Relaxed surfaces of HoGa2 (P6/mmm)

Miller indices refer to the conventional cell with roughly a = 4.2 Å, c = 4.0 Å. A slab's termination, or an adsorbate's site, needn't be the most stable one. Unless it was free, the lattice is the bulk crystal's, which may come from another functional.

A (10-11) slab with H added as an adsorbate (12 Ga, 1 H and 6 Ho atoms), relaxed in r2SCAN with the first 10 atoms held:
19
Lattice="2.0799 5.4414 0 -6.2397 5.4414 0 0 0 21.6398" pbc="T T F"
Ga -4.16 6.442 6.494
Ga 0 6.442 6.494
Ho 0 3.031 6.942
Ho -2.08 8.472 6.942
Ga -2.08 5.338 7.168
Ga -4.16 10.779 7.168
Ga -2.08 3.79 9.12
Ga -4.16 9.231 9.12
Ho -4.16 6.113 9.57
Ho 0 6.113 9.57
Ga -0.008 2.996 10.103
Ga -2.072 8.454 10.135
Ga 0.083 1.461 12.038
Ga -2.172 6.939 12.072
Ho -2.006 3.806 12.233
Ho -4.232 9.255 12.21
Ga -0.013 5.998 12.514
Ga -4.157 5.676 12.722
H 0.003 4.515 13.349

A (10-11) slab with H added as an adsorbate (12 Ga, 1 H and 6 Ho atoms), relaxed in r2SCAN with the first 10 atoms held:
19
Lattice="2.0799 5.4414 0 -6.2397 5.4414 0 0 0 21.6398" pbc="T T F"
Ga -4.16 6.442 6.494
Ga 0 6.442 6.494
Ho 0 3.031 6.942
Ho -2.08 8.472 6.942
Ga -2.08 5.338 7.168
Ga -4.16 10.779 7.168
Ga -2.08 3.79 9.12
Ga -4.16 9.231 9.12
Ho -4.16 6.113 9.57
Ho 0 6.113 9.57
Ga -2.081 8.378 10.032
Ga 0 3.023 10.172
Ga -2.051 6.664 11.939
Ga -0.033 1.291 11.976
Ho -2.172 3.58 12.23
Ho -4.067 8.994 12.252
Ga 0.032 5.441 12.61
Ga -4.204 5.631 12.602
H -2.043 8.023 13.003

A (10-11) slab (12 Ga and 6 Ho atoms), relaxed in r2SCAN with the first 10 atoms held:
18
Lattice="2.0799 5.4414 0 -6.2397 5.4414 0 0 0 21.6398" pbc="T T F"
Ga -4.16 6.442 6.494
Ga 0 6.442 6.494
Ho 0 3.031 6.942
Ho -2.08 8.472 6.942
Ga -2.08 5.338 7.168
Ga -4.16 10.779 7.168
Ga -2.08 3.79 9.12
Ga -4.16 9.231 9.12
Ho -4.16 6.113 9.57
Ho 0 6.113 9.57
Ga -0.001 2.986 10.096
Ga -2.08 8.429 10.098
Ga -0.002 1.405 12.003
Ga -2.082 6.837 11.997
Ho -2.082 3.711 12.236
Ho -4.157 9.153 12.227
Ga 0 5.723 12.649
Ga -4.163 5.732 12.655
